Relaxed structures from a DFT study of Zr(NEtMe)4 adsorbed on bare Si(100), with buckled dimers (p(2×2))

They can include metastable forms and reference structures, such as a clean host or a free molecule. Learned potentials proposed many of the starting structures, and made any amorphous part.

A slab (C12H64N4Si112Zr), relaxed in r2SCAN+rVV10 with the first 64 atoms held:
193
Lattice="15.3747 0 0 0 15.3747 0 0 0 33" pbc="T T F"
H 4.983 0.012 5.007
H 6.548 0.012 5.007
H 12.671 0.012 5.007
H 14.235 0.012 5.007
H 1.136 3.827 5
H 2.708 3.827 5
H 8.823 3.827 5
H 10.395 3.827 5
H 4.98 3.861 5
H 6.551 3.861 5
H 12.667 3.861 5
H 14.239 3.861 5
H 1.14 7.676 5.007
H 2.704 7.676 5.007
H 4.983 7.699 5.007
H 6.548 7.699 5.007
H 8.827 7.676 5.007
H 10.391 7.676 5.007
H 12.671 7.699 5.007
H 14.235 7.699 5.007
H 1.136 11.514 5
H 2.708 11.514 5
H 4.98 11.548 5
H 6.551 11.548 5
H 8.823 11.514 5
H 10.395 11.514 5
H 12.667 11.548 5
H 14.239 11.548 5
H 1.14 15.363 5.007
H 2.704 15.363 5.007
H 8.827 15.363 5.007
H 10.391 15.363 5.007
Si 0 0 5.929
Si 3.844 0 5.929
Si 7.687 0 5.929
Si 11.531 0 5.929
Si 0 3.844 5.929
Si 3.844 3.844 5.929
Si 7.687 3.844 5.929
Si 11.531 3.844 5.929
Si 0 7.687 5.929
Si 3.844 7.687 5.929
Si 7.687 7.687 5.929
Si 11.531 7.687 5.929
Si 0 11.531 5.929
Si 3.844 11.531 5.929
Si 7.687 11.531 5.929
Si 11.531 11.531 5.929
Si 0 1.922 7.287
Si 3.844 1.922 7.287
Si 7.687 1.922 7.287
Si 11.531 1.922 7.287
Si 0 5.766 7.287
Si 3.844 5.766 7.287
Si 7.687 5.766 7.287
Si 11.531 5.766 7.287
Si 0 9.609 7.287
Si 3.844 9.609 7.287
Si 7.687 9.609 7.287
Si 11.531 9.609 7.287
Si 0 13.453 7.287
Si 3.844 13.453 7.287
Si 7.687 13.453 7.287
Si 11.531 13.453 7.287
Si 5.761 1.953 8.631
Si 9.612 1.977 8.637
Si 5.761 5.706 8.637
Si 9.611 5.749 8.644
Si 13.455 5.706 8.641
Si 5.763 9.627 8.644
Si 1.92 9.671 8.641
Si 9.614 9.67 8.636
Si 5.762 13.396 8.637
Si 9.616 13.422 8.632
Si 13.453 1.93 8.653
Si 1.925 1.974 8.654
Si 1.925 5.738 8.655
Si 13.449 9.64 8.657
Si 1.921 13.443 8.65
Si 13.449 13.403 8.657
Si 1.934 0.024 9.935
Si 9.624 0.011 9.876
Si 1.923 7.716 9.903
Si 5.763 7.657 9.9
Si 9.611 7.719 9.9
Si 13.452 7.662 9.901
Si 5.758 15.364 9.873
Si 13.438 15.351 9.943
Si 5.755 3.829 10.089
Si 13.465 3.818 10.094
Si 1.937 3.857 10.123
Si 9.611 3.867 10.09
Si 5.763 11.508 10.091
Si 9.62 11.546 10.091
Si 13.432 11.522 10.128
Si 1.909 11.558 10.095
Si 7.69 15.366 11.138
Si 3.876 0.046 11.24
Si 0 7.689 11.228
Si 3.845 7.683 11.234
Si 7.687 7.687 11.225
Si 11.531 7.697 11.231
Si 0.002 0.002 11.257
Si 11.5 15.333 11.258
Si 0.004 3.838 11.519
Si 3.861 3.812 11.544
Si 7.682 3.847 11.474
Si 11.539 3.858 11.488
Si 3.835 11.521 11.491
Si 7.693 11.527 11.475
Si 15.369 11.539 11.519
Si 11.508 11.571 11.553
Si 7.625 1.78 12.622
Si 7.753 13.586 12.633
Si 11.486 1.83 12.731
Si 3.885 13.561 12.716
Si 0.117 1.821 12.797
Si 3.872 1.778 12.819
Si 3.957 5.86 12.768
Si 7.58 5.862 12.75
Si 11.643 5.874 12.76
Si 15.272 5.872 12.764
Si 0.1 9.505 12.764
Si 3.731 9.506 12.766
Si 7.792 9.511 12.751
Si 11.415 9.517 12.768
Si 11.473 13.603 12.841
Si 15.252 13.556 12.798
Si 13.475 0.896 13.509
Si 9.607 6.749 13.488
Si 1.929 6.752 13.501
Si 5.766 8.627 13.494
Si 13.442 8.625 13.5
Si 1.891 14.491 13.501
Si 9.518 1.074 13.815
Si 5.854 14.265 13.833
Si 5.835 1.279 14.065
Si 9.512 14.087 14.124
Si 1.972 1.319 14.199
Si 5.773 6.398 14.221
Si 13.455 6.396 14.223
Si 1.917 8.98 14.224
Si 9.599 8.974 14.219
Si 13.396 14.064 14.191
H 9.83 3.66 14.963
H 8.109 3.312 15.073
H 5.926 11.6 15.212
H 7.579 12.238 15.164
H 3.562 12.535 15.359
N 9.344 1.686 15.55
C 9.067 3.153 15.575
N 6.104 13.699 15.571
C 6.618 12.315 15.671
H 11.406 2.034 15.942
Zr 7.566 0.173 16.214
H 10.869 0.355 16.174
H 4.45 14.827 16.193
C 10.588 1.401 16.307
H 6.394 3.078 16.37
C 3.869 12.753 16.384
C 4.905 13.867 16.452
H 6.752 12.042 16.721
H 4.226 11.827 16.834
H 8.968 12.913 16.785
H 8.614 4.767 16.906
H 2.98 13.068 16.934
H 4.827 2.6 16.985
C 9.048 3.767 16.964
C 5.896 2.628 17.225
H 10.446 1.591 17.37
H 10.05 3.862 17.382
N 6.423 1.295 17.509
H 5.262 13.948 17.485
H 8.438 3.176 17.649
C 9.155 13.353 17.764
N 8.59 14.703 17.785
H 10.25 13.423 17.851
H 6.039 3.289 18.092
H 3.936 0.366 18.257
H 8.96 11.418 18.696
C 5.981 0.857 18.836
H 8.678 1.079 18.95
H 7.519 12.434 18.854
C 8.613 12.439 18.859
C 8.972 0.032 18.999
C 4.468 0.899 19.046
H 6.343 15.216 19.006
H 4.089 1.92 19.07
H 10.062 15.362 19.132
H 6.45 1.492 19.605
H 8.94 12.745 19.853
H 8.519 14.974 19.898
H 4.221 0.432 20.001

A slab (C12H64N4Si112Zr), relaxed in r2SCAN+rVV10 with the first 64 atoms held:
193
Lattice="15.3747 0 0 0 15.3747 0 0 0 33" pbc="T T F"
H 4.983 0.012 5.007
H 6.548 0.012 5.007
H 12.671 0.012 5.007
H 14.235 0.012 5.007
H 1.136 3.827 5
H 2.708 3.827 5
H 8.823 3.827 5
H 10.395 3.827 5
H 4.98 3.861 5
H 6.551 3.861 5
H 12.667 3.861 5
H 14.239 3.861 5
H 1.14 7.676 5.007
H 2.704 7.676 5.007
H 4.983 7.699 5.007
H 6.548 7.699 5.007
H 8.827 7.676 5.007
H 10.391 7.676 5.007
H 12.671 7.699 5.007
H 14.235 7.699 5.007
H 1.136 11.514 5
H 2.708 11.514 5
H 4.98 11.548 5
H 6.551 11.548 5
H 8.823 11.514 5
H 10.395 11.514 5
H 12.667 11.548 5
H 14.239 11.548 5
H 1.14 15.363 5.007
H 2.704 15.363 5.007
H 8.827 15.363 5.007
H 10.391 15.363 5.007
Si 0 0 5.929
Si 3.844 0 5.929
Si 7.687 0 5.929
Si 11.531 0 5.929
Si 0 3.844 5.929
Si 3.844 3.844 5.929
Si 7.687 3.844 5.929
Si 11.531 3.844 5.929
Si 0 7.687 5.929
Si 3.844 7.687 5.929
Si 7.687 7.687 5.929
Si 11.531 7.687 5.929
Si 0 11.531 5.929
Si 3.844 11.531 5.929
Si 7.687 11.531 5.929
Si 11.531 11.531 5.929
Si 0 1.922 7.287
Si 3.844 1.922 7.287
Si 7.687 1.922 7.287
Si 11.531 1.922 7.287
Si 0 5.766 7.287
Si 3.844 5.766 7.287
Si 7.687 5.766 7.287
Si 11.531 5.766 7.287
Si 0 9.609 7.287
Si 3.844 9.609 7.287
Si 7.687 9.609 7.287
Si 11.531 9.609 7.287
Si 0 13.453 7.287
Si 3.844 13.453 7.287
Si 7.687 13.453 7.287
Si 11.531 13.453 7.287
Si 5.764 1.939 8.646
Si 13.452 1.938 8.639
Si 9.609 1.986 8.645
Si 1.921 5.746 8.644
Si 5.766 5.695 8.643
Si 13.452 5.704 8.638
Si 9.608 5.751 8.646
Si 5.765 9.623 8.647
Si 13.453 9.622 8.644
Si 1.922 9.677 8.644
Si 9.609 9.675 8.642
Si 5.765 13.392 8.641
Si 9.61 13.444 8.646
Si 13.453 13.379 8.634
Si 1.924 1.979 8.651
Si 1.924 13.446 8.65
Si 1.942 0.029 9.93
Si 9.602 0.033 9.912
Si 1.917 7.716 9.896
Si 5.765 7.651 9.899
Si 9.605 7.72 9.903
Si 13.451 7.655 9.902
Si 5.76 15.346 9.899
Si 13.453 15.337 9.878
Si 5.764 3.815 10.109
Si 13.451 3.82 10.09
Si 1.928 3.87 10.104
Si 9.601 3.874 10.103
Si 5.766 11.506 10.097
Si 13.455 11.498 10.099
Si 1.923 11.567 10.102
Si 9.614 11.562 10.095
Si 7.674 0.03 11.222
Si -0.001 7.689 11.229
Si 3.838 7.684 11.217
Si 7.684 7.69 11.233
Si 11.528 7.69 11.228
Si 11.543 15.366 11.213
Si 15.363 15.361 11.21
Si 3.866 0.022 11.262
Si 3.843 3.833 11.524
Si 7.686 3.835 11.521
Si 11.533 3.852 11.497
Si 15.369 3.854 11.495
Si -0.001 11.533 11.511
Si 3.848 11.535 11.509
Si 7.691 11.532 11.498
Si 11.535 11.531 11.507
Si 0.066 1.818 12.721
Si 11.443 1.82 12.733
Si 3.738 9.498 12.738
Si 7.619 13.573 12.719
Si 3.814 1.808 12.79
Si 7.746 1.797 12.76
Si 3.953 5.872 12.758
Si 7.572 5.87 12.767
Si 11.632 5.874 12.762
Si 15.267 5.873 12.764
Si 0.112 9.506 12.765
Si 7.795 9.51 12.76
Si 11.425 9.507 12.764
Si 3.934 13.558 12.777
Si 11.662 13.558 12.755
Si 15.25 13.561 12.761
Si 13.442 0.921 13.493
Si 1.925 6.757 13.492
Si 9.6 6.758 13.496
Si 5.765 8.64 13.507
Si 13.455 8.621 13.495
Si 1.902 14.448 13.486
Si 9.64 14.452 13.471
Si 5.796 1.18 13.964
Si 1.893 1.292 14.112
Si 9.626 1.298 14.147
Si 5.794 14.167 14.099
Si 5.759 6.402 14.234
Si 13.45 6.398 14.218
Si 1.935 8.983 14.215
Si 9.606 8.985 14.222
Si 13.451 14.071 14.246
H 6.887 11.8 15.148
H 6.658 3.627 15.364
H 4.211 3.003 15.457
H 5.619 9.666 15.629
H 9.153 13.467 15.641
N 5.85 1.683 15.736
H 7.858 2.359 15.73
H 4.591 11.118 15.704
H 3.791 1.402 16.027
C 6.864 2.734 15.971
C 4.518 2.206 16.154
C 5.431 10.605 16.178
C 6.682 11.477 16.175
H 10.723 13.158 16.415
H 7.548 10.869 16.485
H 3.862 14.43 16.501
C 9.674 13.388 16.609
H 10.186 0.075 16.923
Zr 6.319 14.695 16.852
H 6.863 3.036 17.016
N 6.559 12.637 17.03
H 9.214 12.545 17.123
H 5.135 10.308 17.185
C 9.554 14.678 17.392
H 2.13 13.013 17.457
N 8.199 15.187 17.497
H 2.907 0.003 17.62
C 4.432 2.752 17.569
C 3.64 14.554 17.586
H 4.929 3.716 17.671
H 3.379 2.903 17.812
H 8.771 1.792 18.02
H 3.71 12.437 18.01
C 2.998 13.26 18.072
H 4.847 2.05 18.292
N 4.868 14.937 18.258
C 8.147 0.962 18.382
C 6.716 12.275 18.433
H 9.967 14.521 18.402
H 7.122 1.345 18.473
H 7.644 11.703 18.589
H 5.885 11.671 18.822
H 6.781 13.165 19.066
H 2.656 13.352 19.104
H 8.485 0.704 19.396
C 4.76 15.155 19.677
H 3.979 0.519 19.914
H 5.705 0.16 20.071
H 4.52 14.238 20.23

The free adsorbate (C12H32N4Zr), relaxed in r2SCAN+rVV10:
49
C12H32N4Zr
Zr 0.361 0.203 0.124
C -2.981 -1.5 -1.616
C -1.874 -1.855 -0.626
N -0.575 -1.302 -0.956
C 0.057 -1.968 -2.076
H -3.083 -0.416 -1.694
H -2.768 -1.892 -2.612
H -3.939 -1.916 -1.295
H -1.804 -2.953 -0.541
H -2.168 -1.497 0.369
H 1.045 -1.539 -2.264
H 0.192 -3.045 -1.883
H -0.513 -1.876 -3.011
C -3.308 0.901 1.685
C -1.813 0.906 1.994
N -0.979 1.516 0.971
C -1.212 2.93 0.792
H -3.501 0.429 0.72
H -3.707 1.915 1.651
H -3.858 0.355 2.455
H -1.646 1.404 2.964
H -1.477 -0.134 2.14
H -2.208 3.153 0.386
H -0.478 3.344 0.098
H -1.116 3.478 1.742
C 1.414 -3.241 1.618
C 2.124 -1.957 1.196
N 1.447 -0.735 1.597
C 1.517 -0.46 3.014
H 0.409 -3.263 1.19
H 1.328 -3.313 2.703
H 1.959 -4.12 1.268
H 3.155 -1.956 1.586
H 2.221 -1.961 0.101
H 1.039 0.498 3.234
H 2.56 -0.397 3.358
H 1.019 -1.223 3.629
C 1.349 3.213 -2.436
C 1.003 1.738 -2.253
N 1.696 1.084 -1.157
C 3.126 0.984 -1.326
H 0.729 3.661 -3.215
H 2.392 3.337 -2.73
H 1.194 3.764 -1.507
H 1.19 1.204 -3.2
H -0.084 1.651 -2.077
H 3.388 0.515 -2.288
H 3.551 0.376 -0.526
H 3.627 1.96 -1.295
